Relaxed structures: InTi on amorphous HfSiO4

The learned potential PET-MAD made the oxide and the electrode by melting and quenching. DFT then relaxed the atoms toward forces of 0.1 eV/Å.

A periodic stack of oxide and electrode (Hf19In28O76Si19Ti28), relaxed in r2SCAN:
170
Lattice="10.5 0 0 0 10.5 0 0 0 27.6287" pbc="T T T"
Si 10.12 1.604 0.144
O 2.034 9.101 0.123
O 7.133 7.339 0.301
Hf 9.126 8.404 0.346
O 5.032 9.053 0.821
O 9.72 6.703 1.018
O 5.685 4.838 1.165
O 3.69 6.591 1.179
Hf 5.642 0.749 1.326
Si 6.383 8.329 1.361
O 7.376 9.647 1.373
O 3.469 0.828 1.482
O 3.065 3.99 1.49
O 10.167 1.466 1.731
Si 4.141 5.167 1.742
O 10.093 9.437 1.75
Hf 1.552 10.307 1.706
O 8.452 4.545 1.843
O 7.391 1.607 2.313
Si 9.468 5.723 2.28
O 5.152 2.409 2.481
Hf 6.842 3.631 2.533
Hf 3.201 2.417 2.711
O 6.379 7.6 2.794
O 2.402 8.92 2.778
Hf 8.792 0.265 2.912
O 0.29 5.211 3.046
O 1.636 1.019 3.387
O 4.314 5.18 3.365
O 8.847 6.696 3.476
Si 7.593 7.663 3.93
O 8.087 9.173 3.981
O 6.915 4.408 4.294
Si 2.544 8.568 4.347
O 9.255 1.083 4.585
O 3.738 7.483 4.612
O 3.365 2.139 4.695
Si 3.817 5.861 4.772
Hf 0.564 6.055 4.835
O 1.128 7.908 4.791
Si 2.272 0.968 4.947
O 2.35 5.306 5.145
O 2.877 9.958 5.13
O 7.011 6.937 5.245
Si 6.587 5.391 5.56
O 4.98 5.425 5.82
O 1.174 1.262 6.064
O 9.819 5.754 6.301
Hf 9.744 1.317 6.444
In 6.333 1.266 6.848
O 9.58 3.237 6.817
O 7.396 4.837 6.845
Si 8.993 4.689 7.187
In 4.413 7.5 8.237
In 9.712 9.293 8.335
In 4.187 2.153 8.649
In 2.471 10.19 8.594
In 1.567 7.357 8.685
O 9.147 4.939 8.812
In 2.931 4.8 8.914
In 8.052 1.549 9.162
In 7.059 7.634 9.216
In 5.6 10.087 9.514
Ti 0.058 3.905 9.966
Ti 9.611 6.666 10.107
In 0.293 1.006 10.177
Ti 7.552 4.447 10.291
Ti 3.476 8.571 10.957
Ti 1.103 8.873 11.11
Ti 3.143 0.859 11.155
Ti 3.841 3.416 11.218
In 4.884 6.061 11.248
Ti 8.286 9.548 11.185
Ti 6.042 1.81 11.265
Ti 1.645 5.861 11.35
Ti 8.792 2.398 11.73
Ti 7.55 6.87 11.987
Ti 9.484 4.837 12.187
Ti 5.513 9.242 12.259
Ti 1.232 2.826 12.481
Ti 9.99 7.664 12.671
In 10.169 0.165 13.065
Ti 6.79 3.806 13.197
Ti 2.668 9.997 13.34
Ti 7.244 0.996 13.489
Ti 4.436 1.827 13.508
Ti 2.804 7.49 13.514
In 3.413 4.59 13.685
Ti 7.92 8.834 13.904
In 0.756 5.459 14.227
In 5.641 6.782 14.325
Ti 9.215 3 14.524
Ti 8.442 6.095 14.459
In 5.323 9.918 14.937
Ti 0.447 8.453 15.101
In 1.303 1.051 15.43
In 9.021 0.225 15.989
Ti 6.833 2.163 15.985
Ti 7.379 4.828 16.123
Ti 2.806 6.209 16.164
In 4.695 4.046 16.315
In 2.901 9.021 16.362
In 7.994 7.809 16.647
In 3.982 1.267 16.727
In 1.651 3.61 16.704
In 10.334 6.007 16.997
In 5.227 7.155 17.432
In 9.154 3.153 17.57
In 6.509 10.207 17.643
O 5.99 6.297 19.83
O 7.03 8.997 20.331
Si 6.739 7.435 20.677
O 4.533 10.429 20.674
O 2.742 5.975 21.215
O 5.402 3.845 21.356
O 8.097 6.861 21.399
Hf 4.678 5.745 21.47
O 1.978 10.011 21.579
Si 3.375 0.286 21.696
O 8.112 3.282 21.736
O 0.167 6.572 21.787
O 5.542 7.643 21.826
O 9.68 9.027 21.871
Hf 6.062 9.839 21.86
O 6.661 1.281 22.04
Si 6.522 2.959 22.042
O 3.108 1.836 22.073
O 1.123 4.091 22.109
Si 1.463 5.662 22.145
Si 9.382 7.464 22.135
O 0.011 1.478 22.687
Hf 0.532 9.997 22.877
O 4.167 10.106 23.089
Hf 1.74 2.628 23.24
Hf 8.713 2.223 23.254
O 4.517 5.632 23.416
O 7.071 9.039 23.504
O 6.626 3.17 23.689
O 1.742 6.015 23.738
O 9.175 7.442 23.828
O 1.182 8.668 24.241
O 2.128 0.676 24.377
O 9.621 3.375 24.536
Si 7.748 8.04 24.541
Si 3.711 0.159 24.566
O 2.579 3.624 24.679
O 10.053 0.072 24.858
O 7.735 1.213 24.915
O 4.672 1.346 24.964
Hf 3.514 5.345 25.007
O 7.191 6.714 25.215
Hf 0.557 6.886 25.159
Hf 6.071 2.574 25.554
Si 8.652 0.116 25.653
O 3.465 9.529 25.71
O 8.052 9.09 25.846
Si 9.289 4.025 25.995
O 5.069 4.261 25.973
O 9.915 5.494 25.993
Hf 1.352 9.875 25.97
O 2.254 6.694 26.181
O 4.784 6.749 26.23
O 7.665 4.042 26.284
O 10.449 8.383 26.496
Hf 6.399 5.703 26.723
O 9.939 3.056 27.13
O 8.969 0.537 27.195
O 1.021 0.906 27.303
O 6.056 1.61 27.36
Hf 3.569 7.878 27.353

A periodic stack of oxide and electrode (Hf19In28O76Si19Ti28), relaxed in r2SCAN:
170
Lattice="10.5 0 0 0 10.5 0 0 0 27.2943" pbc="T T T"
Hf 9.479 4.245 0.018
O 4.163 7.858 0.069
O 4.718 0.392 0.349
O 0.955 3.993 0.306
O 2.103 9.944 0.264
O 8.456 0.528 0.413
O 3.442 4.816 0.419
O 1.353 7.05 0.382
O 2.935 2.183 0.887
O 7.192 8.362 0.891
Si 2.367 3.749 0.995
Hf 5.413 9.061 0.965
Hf 0.8 8.869 1.198
O 9.501 2.644 1.542
Hf 8.205 6.833 1.532
Si 9.264 1.072 1.7
O 5.45 3.444 1.798
Hf 4.652 1.709 1.972
O 9.157 5.01 1.98
O 0.078 0.199 2.062
O 6.54 5.902 2.161
O 6.126 0.286 2.411
O 2.325 3.96 2.596
O 9.634 7.975 2.569
O 4.565 8.605 2.692
Si 6.028 4.551 2.872
O 8.472 1.079 3.154
O 2.107 9.488 3.176
Hf 9.171 3.64 3.456
Si 7.184 0.158 3.629
O 7.242 3.75 3.57
O 3.967 1.59 3.816
Si 3.461 8.76 3.796
O 7.629 9.111 3.838
O 0.653 2.376 3.975
Si 1.555 3.78 3.979
O 4.88 4.86 3.991
Hf 0.893 0.322 4.14
O 0.368 4.88 4.111
Si 9.098 8.42 4.08
O 2.976 7.376 4.461
O 10.03 9.582 4.67
O 6.624 0.822 4.977
O 8.999 7.1 4.981
O 2.644 3.854 5.148
O 4.029 9.683 5.07
Si 4.162 4.448 5.38
Hf 4.858 1.355 5.55
O 9.038 3.981 5.51
O 1.781 0.04 5.872
Hf 9.997 5.685 5.958
Si 2.793 6.892 6.013
O 4.955 3.228 6.086
O 1.325 6.331 6.212
O 3.943 5.778 6.296
Si 3.067 9.774 6.463
O 2.963 8.241 6.939
O 3.964 0.416 7.23
In 9.249 2.791 7.39
In 7.021 9.153 7.647
In 9.487 0.13 8.25
In 6.877 6.486 8.607
In 9.515 7.723 8.92
In 10.482 4.894 8.999
In 6.971 3.674 9.238
Ti 4.005 0.488 9.268
Ti 6.69 0.544 9.86
In 4.983 8.347 9.91
In 2.114 8.954 9.904
In 1.434 1.446 10.323
Ti 9.053 2.169 10.4
Ti 9.838 9.835 10.945
In 5.005 2.6 11.101
Ti 5.828 5.567 11.09
Ti 8.523 5.684 11.159
In 2.822 5.049 11.334
Ti 0.498 7.052 11.314
Ti 7.446 8.199 11.624
Ti 0.015 4.197 11.81
Ti 4.941 10.325 12.041
Ti 7.605 0.459 12.233
Ti 7.513 3.42 12.571
Ti 10.194 1.724 12.652
Ti 1.613 9.512 12.735
Ti 2.795 1.785 12.884
In 4.696 7.618 12.871
Ti 4.569 4.309 13.508
Ti 9.964 6.602 13.552
In 7.1 6.009 13.69
Ti 5.503 1.684 13.83
In 9.381 9.392 13.792
In 2.24 6.901 13.912
Ti 1.554 4.046 14.098
Ti 6.504 9.34 14.384
Ti 9.46 4.11 14.52
Ti 3.504 9.954 14.572
Ti 1.01 1.013 14.789
In 8.251 1.528 14.88
Ti 3.441 2.39 15.396
Ti 6.417 3.776 15.568
Ti 0.902 8.78 15.677
Ti 8.73 7.193 15.807
In 3.59 5.022 16.21
Ti 0.734 5.97 16.248
In 5.97 6.741 16.386
In 5.476 0.84 16.636
In 0.905 3.188 16.847
In 3.221 7.828 16.774
In 2.559 0.281 17.171
In 10.017 0.425 17.226
In 7.477 9.362 17.157
In 8.811 4.847 17.404
In 7.797 2.194 17.812
In 10.182 7.953 18.136
O 0.243 8.536 20.257
O 10.45 0.819 20.374
O 9.89 3.446 20.919
Si 10.359 9.885 21.102
O 4.566 2.632 21.209
O 7.405 4.467 21.2
O 9.584 6.125 21.159
Si 0.2 2.124 21.366
O 1.81 2.404 21.363
Si 8.973 4.67 21.534
O 8.918 9.376 21.753
Si 3.276 2.043 21.978
Hf 5.69 4.035 22.081
Hf 0.251 7.44 22.113
O 3.342 0.437 22.212
O 4.441 5.499 22.31
O 2.309 7.76 22.302
O 0.825 9.663 22.414
O 10.093 1.499 22.75
O 1.052 5.716 23.051
O 9.15 4.577 23.168
O 3.426 2.811 23.426
Hf 3.075 6.314 23.428
Hf 2.722 9.547 23.392
Hf 8.238 9.196 23.571
O 6.59 10.342 23.567
O 0.854 3.306 23.906
O 6.278 3.817 23.922
Si 0.079 4.682 23.904
O 7.031 7.62 23.875
O 9.851 7.833 23.97
O 4.298 7.989 23.973
Hf 0.294 1.496 24.585
Si 5.709 7.68 24.793
O 1.673 10.491 24.821
O 4.25 0.197 24.89
Si 3.106 3.272 24.94
Si 5.859 0.016 24.981
O 9.04 0.032 24.992
O 3.013 4.902 24.989
O 1.972 7.302 25.129
O 10.344 5.194 25.421
O 5.413 6.257 25.559
O 2.007 2.311 25.693
O 6.771 1.107 25.823
Hf 5.92 4.254 25.756
O 5.998 9.029 25.76
O 4.422 2.899 25.858
Hf 0.009 7.271 25.88
O 9.432 2.254 25.99
Si 8.366 0.998 26.153
Hf 3.048 0.743 26.515
Hf 3.022 6.481 26.736
O 7.523 3.981 26.759
O 10.098 8.847 26.99
O 9.054 6.328 27.11

A periodic stack of oxide and electrode (Hf19In28O76Si19Ti28), relaxed in r2SCAN:
170
Lattice="10.5 0 0 0 10.5 0 0 0 26.7434" pbc="T T T"
Hf 1.266 2.419 0.321
O 9.832 2.105 0.537
O 3.467 5.668 0.455
Hf 10.323 6.348 0.666
Si 2.168 9.12 0.728
O 1.245 7.797 0.775
O 8.167 9.814 0.859
O 5.646 7.35 1.267
Si 5.195 8.913 1.329
O 1.4 10.422 1.445
O 3.587 8.917 1.538
O 8.926 7.246 1.561
O 7.726 3.096 1.902
O 2.258 2.772 2.036
Hf 4.49 6 2.023
O 4.843 3.814 2.153
O 0.337 5.11 2.184
Hf 8.278 8.823 2.618
O 6.05 9.48 2.581
Si 6.427 3.695 2.664
Si 3.622 2.755 2.817
O 4.42 1.375 2.857
O 6.586 5.291 3.008
Si 0.737 10.444 2.985
O 10.113 9.309 3.123
O 0.033 1.379 3.242
O 3.386 6.664 3.478
Hf 8.742 2.022 3.614
O 7.797 0.334 3.729
Si 0.156 5.253 3.773
Hf 5.708 0.452 4.022
O 6.498 2.758 3.967
O 1.956 10.267 4.022
O 9.047 5.138 4.079
O 7.641 7.472 4.076
O 3.437 3.433 4.288
Si 7.604 5.902 4.258
O 0.836 6.636 4.286
O 0.9 4.075 4.672
Si 2.383 6.85 4.751
O 4.459 9.665 4.751
Si 2.922 9.761 5.218
Si 2.377 4.045 5.375
O 8.618 2.526 5.476
O 6.901 5.2 5.572
O 2.482 8.227 5.565
O 2.77 5.593 5.742
O 5.423 1.533 5.845
Hf 6.794 3.104 6.079
O 2.854 0.318 6.445
O 2.662 3.284 6.779
Hf 3.954 1.759 7.203
In 6.849 8.736 7.181
O 5.317 3.903 7.315
Ti 6.467 5.807 7.585
In 9.226 6.868 7.906
In 9.023 3.645 8.177
Ti 3.812 4.847 8.299
In 7.433 0.74 8.541
In 1.34 6.957 8.737
In 4.358 7.737 8.679
Ti 6.236 3.327 9.108
In 4.062 0.164 9.741
In 7.346 7.842 9.98
In 9.774 10.001 10.01
In 1.466 1.684 10.312
Ti 8.333 5.132 10.315
Ti 0.582 4.522 10.388
Ti 5.504 5.657 10.351
Ti 3.947 3.405 10.698
Ti 8.886 2.291 10.752
Ti 2.924 6.136 10.812
Ti 10.075 7.229 11.234
In 2.126 8.905 11.271
In 5.971 1.264 11.512
Ti 4.889 8.353 11.871
Ti 6.829 3.932 12.057
In 7.851 9.542 12.353
Ti 7.182 6.529 12.53
In 2.241 4.112 12.814
Ti 9.473 4.722 12.768
Ti 3.081 0.809 12.961
In 0.252 2.075 12.99
Ti 4.668 5.552 13.018
Ti 0.187 9.668 13.121
Ti 1.305 6.895 13.262
Ti 7.916 1.953 13.58
Ti 9.158 7.419 13.857
Ti 5.096 2.722 13.972
Ti 5.598 10.466 14.121
Ti 3.157 8.926 14.289
In 5.726 7.546 14.712
Ti 7.217 4.62 14.799
Ti 1.235 0.58 15.187
In 8.62 10.138 15.381
Ti 2.021 3.194 15.463
In 10.384 5.418 15.516
In 2.994 6.097 15.54
Ti 3.769 0.926 15.683
In 0.706 8.366 15.788
In 9.618 2.661 15.888
Ti 6.774 1.826 15.957
In 4.806 3.933 16.513
In 8.062 7.141 16.53
In 5.94 9.614 17.009
In 5.232 6.836 17.924
In 1.74 4.098 17.989
In 7.551 4.579 17.999
In 7.738 1.612 18.628
O 1.523 5.327 19.815
O 0.717 8.25 19.915
Si 0.797 6.692 20.377
O 6.192 9.903 20.415
O 3.463 0.313 20.508
O 8.879 9.535 20.464
O 9.793 6.237 20.628
O 0.801 0.165 20.892
O 2.044 2.59 20.939
Si 10.436 9.284 20.956
O 6.258 4.711 21.09
Si 7.457 9.105 21.115
Si 4.687 9.904 21.119
Si 2.159 0.998 21.219
Hf 8.008 5.546 21.156
O 4.257 8.359 21.238
O 7.247 7.503 21.296
O 1.697 6.729 21.785
Hf 1.685 4.384 21.867
O 3.527 5.048 21.959
O 8.858 3.925 22.054
O 10.314 8.608 22.433
O 4.903 0.093 22.584
O 8.357 1.25 22.583
Hf 5.25 4.319 22.683
Hf 3.706 7.155 22.716
O 7.293 9.474 22.72
O 2.347 0.902 22.916
O 0.214 2.394 22.9
Si 9.089 2.599 22.924
O 6.209 2.665 23.069
O 0.385 5.299 23.256
O 5.438 6.219 23.308
O 2.387 8.708 23.348
O 8.045 6.123 23.399
Hf 6.608 0.854 23.535
Hf 0.846 7.385 23.646
O 2.328 3.455 23.699
Hf 6.786 7.738 23.668
Si 1.524 2.048 23.802
O 4.87 8.48 24.072
O 2.598 6.37 24.338
Hf 3.582 9.999 24.332
O 8.799 3.098 24.5
Hf 9.332 5.141 24.496
O 4.704 4.042 24.774
O 4.761 1.205 24.863
O 1.311 1.464 25.252
O 10.25 6.809 25.286
O 7.488 8.479 25.328
O 7.496 0.649 25.394
Hf 2.882 4.786 25.54
Si 4.807 2.634 25.671
O 2.619 9.571 25.988
O 1.068 4.258 26.252
Si 7.272 9.784 26.287
O 3.369 2.82 26.412
O 6.173 2.784 26.506
Hf 8.213 2.867 26.532
O 8.817 4.807 26.457
O 5.668 9.706 26.733

A periodic stack of oxide and electrode (Hf19In28O76Si19Ti28), relaxed in r2SCAN:
170
Lattice="10.5 0 0 0 10.5 0 0 0 26.7002" pbc="T T T"
O 5.349 5.998 0.067
O 8.808 2.172 0.409
O 3.489 3.921 0.37
Si 10.403 2.193 0.548
O 9.384 6.906 0.478
O 6.214 3.01 0.608
O 1.304 5.306 0.604
O 3.397 0.159 0.727
O 0.473 0.672 0.661
Hf 4.487 2.095 0.733
Si 7.701 3.089 1.183
O 8.201 4.598 1.179
Hf 0.629 7.093 1.227
O 6.866 7.765 1.379
O 9.825 9.046 1.49
Si 0.383 10.168 1.91
O 0.272 2.912 1.993
Hf 2.101 4.062 2.016
O 3.076 6.299 1.954
O 5.573 0.97 2.081
O 1.753 9.251 2.122
Hf 8.313 6.258 2.169
Si 3.305 9.905 2.175
O 3.042 2.321 2.31
O 4.404 8.768 2.253
O 7.736 2.443 2.735
O 10.261 6.265 2.909
O 0.027 0.411 3.273
Si 6.461 1.547 3.281
O 3.721 4.433 3.429
Hf 5.917 8.399 3.445
Si 3.644 6.055 3.508
O 3.411 0.22 3.61
O 7.521 5.235 3.706
O 7.949 7.878 3.716
O 5.079 6.699 3.824
O 7.175 0.235 4.003
O 1.333 3.987 4.006
Hf 10.376 2.428 4.065
O 5.521 2.403 4.297
O 2.38 6.522 4.402
Hf 3.336 2.555 4.46
Hf 0.623 5.756 4.912
O 1.476 1.634 4.964
O 9.491 4.072 4.97
O 10.394 8.194 4.974
O 5.135 9.246 5.026
Si 8.791 7.926 5.112
Si 8.064 4.889 5.16
Si 3.85 10.186 5.166
O 9.366 1.014 5.347
Hf 0.732 10.106 5.288
Si 7.914 0.285 5.504
O 2.511 9.426 5.625
O 8.77 6.371 5.706
O 4.088 1.107 5.895
O 8.148 9.2 5.911
O 3.867 3.67 6.111
O 7.028 4.139 6.13
O 6.952 1.115 6.463
Hf 5.695 2.669 6.546
O 1.205 5.218 6.669
Ti 2.748 4.566 7.495
In 0.792 10.286 8.126
In 3.641 6.984 8.754
In 1.622 2.438 9.037
In 6.692 7.608 9.008
In 0.237 5.569 9.15
In 9.646 8.324 9.236
In 6.146 0.208 9.375
In 7.764 4.029 9.369
In 8.82 1.362 9.599
In 4.782 2.874 9.566
Ti 3.258 0.028 9.869
Ti 2.575 4.74 10.453
Ti 1.712 8.149 10.524
Ti 5.455 5.567 10.629
Ti 0.612 0.35 10.828
Ti 8.395 6.409 10.843
Ti 4.849 8.57 10.865
Ti 10.374 3.354 11.213
Ti 7.858 9.332 11.225
Ti 2.891 2.142 11.65
Ti 5.308 0.666 12.143
In 0.433 5.968 12.13
In 7.681 4.087 12.373
Ti 2.702 9.911 12.362
Ti 8.653 1.227 12.502
In 3.401 6.731 12.545
Ti 6.375 7.141 12.812
In 10.324 9.111 12.926
Ti 4.928 3.788 13.036
In 0.86 1.545 13.495
In 2.274 4.148 13.697
Ti 8.784 6.898 13.882
Ti 7.387 9.764 13.872
In 4.622 8.977 14.166
Ti 3.865 1.437 14.25
Ti 6.638 2.154 14.377
Ti 9.815 4.095 14.374
Ti 1.022 6.885 14.659
Ti 6.74 5.109 14.856
Ti 4.284 6.122 15.262
In 9.165 0.992 15.436
In 1.989 9.632 15.411
Ti 6.858 7.739 15.622
Ti 4.641 3.505 15.888
Ti 9.695 8.665 15.884
Ti 9.299 6.021 16.308
In 5.848 0.388 16.391
In 1.486 4.622 16.423
In 2.221 1.759 16.614
In 7.896 3.338 16.768
In 4.38 8.485 17.257
In 1.373 7.475 17.541
In 6.34 5.722 17.613
In 10.279 2.465 18.011
In 3.553 5.583 18.302
O 10.406 8.601 19.847
O 8.098 9.978 20.32
O 6.472 1.52 20.462
O 4.562 3.36 20.642
Si 9.559 9.619 20.823
O 0.359 6.159 21.149
Si 0.484 7.731 21.143
Si 6.911 0.163 21.203
Si 5.936 2.82 21.274
O 1.554 3.472 21.344
O 5.664 9.613 21.293
O 10.456 0.293 21.419
O 7.121 3.89 21.542
O 1.711 8.51 21.798
O 9.607 8.384 22.043
O 2.946 0.956 22.102
Hf 3.252 2.914 22.11
O 3.083 5.274 22.409
O 4.482 7.564 22.543
Hf 0.992 4.879 22.56
Hf 1.482 10.388 22.642
O 7.437 0.454 22.709
Si 5.576 8.751 22.661
O 5.425 2.425 22.832
O 7.01 8.106 22.955
Si 4.14 6.144 23.225
Hf 7.13 4.335 23.452
O 10.361 3.615 23.648
O 8.552 5.662 23.594
O 5.42 5.341 23.739
Hf 8.699 7.565 23.732
O 0.752 6.765 23.906
O 5.135 9.793 23.872
O 2.342 3.356 23.99
O 0.898 1.091 24.146
Hf 6.564 1.119 24.379
Si 0.914 2.677 24.441
O 2.317 9.135 24.357
O 7.425 2.831 24.645
O 3.272 6.589 24.626
Si 1.867 7.58 24.694
O 9.665 8.786 25.027
Hf 3.908 9.906 25.473
O 4.732 1.249 25.557
O 7.309 7.59 25.594
O 7.415 10.46 25.819
O 0.719 2.877 26.068
O 1.91 7.603 26.342
O 4.87 8.452 26.298
Hf 8.521 9.004 26.513
Si 6.074 7.417 26.64
Hf 3.383 5.85 26.65

A periodic stack of oxide and electrode (Hf19In28O76Si19Ti28), relaxed in r2SCAN:
170
Lattice="10.5 0 0 0 10.5 0 0 0 27.8098" pbc="T T T"
O 3.885 0.104 0.006
O 10.06 7.376 0.067
Hf 8.173 5.655 0.283
O 1.293 9.658 0.346
O 10.172 2.529 0.407
O 6.727 4.362 0.614
O 4.288 7.956 0.567
Si 5.456 3.432 0.932
O 4.052 4.333 1.166
O 9.2 10.303 1.333
Hf 0.727 6.355 1.658
O 7.351 6.966 1.7
Hf 7.685 8.936 1.8
O 2.862 6.309 1.92
Si 1.568 9.609 1.942
O 5.861 9.523 2.02
Hf 9.801 1.633 2.063
O 9.489 5.432 2.061
Si 4.471 8.646 2.095
O 5.6 2.636 2.312
O 3.113 9.5 2.347
O 0.665 8.332 2.423
O 1.535 4.267 2.5
Si 3.082 4.788 2.473
O 0.972 0.481 2.637
O 8.018 1.894 2.745
Si 6.792 2.696 3.435
O 4.677 7.67 3.359
O 8.644 8.29 3.519
O 7.213 4.248 3.673
Hf 7.749 6.148 3.692
O 3.85 4.521 3.84
O 1.071 6.374 3.796
O 10.464 2.516 3.885
Hf 0.317 4.548 4.256
Hf 10.404 7.859 4.466
Hf 1.254 1.097 4.643
O 3.076 1.579 4.639
O 6.282 1.921 4.75
O 9.386 5.95 4.817
O 1.337 9.476 4.765
O 6.654 6.867 5.111
Si 3.392 4.61 5.444
Hf 4.896 7.606 5.354
O 1.786 4.242 5.476
O 4.409 9.651 5.495
Hf 4.641 1.629 5.792
O 3.691 6.136 5.858
O 4.236 3.5 6.25
O 0 8.327 6.441
O 0.699 0.589 6.496
Si 1.1 9.508 6.451
Si 4.065 9.617 7.122
O 2.458 9.248 7.297
O 4.438 0.633 7.539
O 4.965 8.324 7.524
In 8.76 4.151 8.205
In 1.064 4.088 9.272
In 9.279 1.559 9.493
In 5.584 7.841 9.709
In 8.823 8.782 10.041
In 3.758 3.562 10.11
In 2.812 6.933 10.329
In 7.714 5.724 10.539
Ti 6.905 3.037 10.671
In 3.539 0.638 10.793
In 0.04 6.466 10.826
Ti 1.072 9.395 10.754
In 6.445 0.16 11.136
Ti 1.156 1.847 11.28
Ti 9.598 3.694 11.716
Ti 4.9 5.711 11.772
Ti 9.434 0.519 12.02
Ti 4.237 8.839 12.145
Ti 6.972 7.944 12.296
In 1.933 4.315 12.419
Ti 5.12 2.634 12.494
In 9.768 8.406 12.961
Ti 2.365 7.099 13.234
Ti 1.336 10.433 13.304
Ti 7.061 5.155 13.412
In 7.838 2.323 13.456
Ti 0.159 2.226 13.912
Ti 10.213 5.76 13.881
Ti 5.123 7.125 14.112
In 6.233 10.194 14.19
Ti 3.241 1.782 14.324
Ti 4.062 4.624 14.315
In 3.389 9.283 14.88
Ti 9.284 0.015 14.997
Ti 8.07 7.314 15.214
Ti 5.954 2.636 15.448
In 0.628 8.281 15.442
Ti 8.628 4.357 15.512
In 1.255 4.099 15.686
Ti 6.016 5.375 16.129
Ti 3.008 6.395 16.137
Ti 1.284 0.58 16.189
Ti 3.733 3.609 16.837
In 4.213 0.776 17.031
In 9.266 1.876 17.12
In 5.193 7.946 17.076
In 7.336 9.858 17.078
In 10.182 6.242 17.228
In 2.468 8.879 17.855
Ti 10.032 9.417 17.879
In 7.841 4.141 18.237
Ti 7.558 6.943 18.167
In 1.548 2.392 18.405
In 5.465 2.638 18.83
In 2.272 5.337 18.768
Ti 5.201 5.525 18.772
O 8.155 7.466 20.098
O 10.107 9.372 20.2
O 5.251 5.663 20.779
Si 9.273 8.205 20.995
Hf 7.188 5.86 21.052
O 1.681 1.101 21.326
Hf 10.432 0.353 21.687
O 10.101 7.04 21.728
O 3.004 3.399 21.843
O 8.02 4.237 21.765
Hf 3.552 5.241 21.787
O 9.53 2.047 21.943
O 8.615 9.155 22.201
Si 2.713 1.887 22.298
O 0.091 4.508 22.301
O 2.028 6.331 22.307
O 4.112 1.092 22.372
Si 9.291 3.561 22.464
Si 0.495 6.049 22.67
O 7.197 7.035 22.662
O 6.148 9.46 23.064
Si 7.439 8.511 23.21
O 0.38 10.111 23.417
O 4.569 5.539 23.495
Hf 5.42 0.621 23.696
O 6.899 1.849 23.803
O 2.046 1.905 23.807
O 8.97 3.465 24.095
O 0.248 6.277 24.245
Si 7.508 3.007 24.743
O 3.929 3.382 24.708
O 6.452 4.214 24.844
Si 4.901 4.702 24.821
O 7.881 8.541 24.787
Si 0.822 9.959 24.949
Si 2.451 2.825 25.086
O 2.408 9.853 25.172
O 1.188 3.759 25.418
O 4.768 0.637 25.559
O 0.181 8.575 25.654
O 10.487 0.509 25.959
O 5.528 8.525 25.955
O 8.073 2.518 26.171
Hf 0.564 6.549 26.157
Si 7.086 8.185 26.178
Hf 9.997 3.041 26.341
O 4.556 5.37 26.251
O 2.55 7.394 26.383
O 2.716 2.033 26.485
Hf 3.724 9.123 26.505
O 7.339 6.67 26.642
O 9.602 4.969 26.753
Si 4.143 1.379 26.889
O 7.839 9.062 27.394
Hf 9.96 9.519 27.353
O 5.155 2.469 27.491
O 1.546 5.562 27.721
Hf 3.495 6.169 27.688
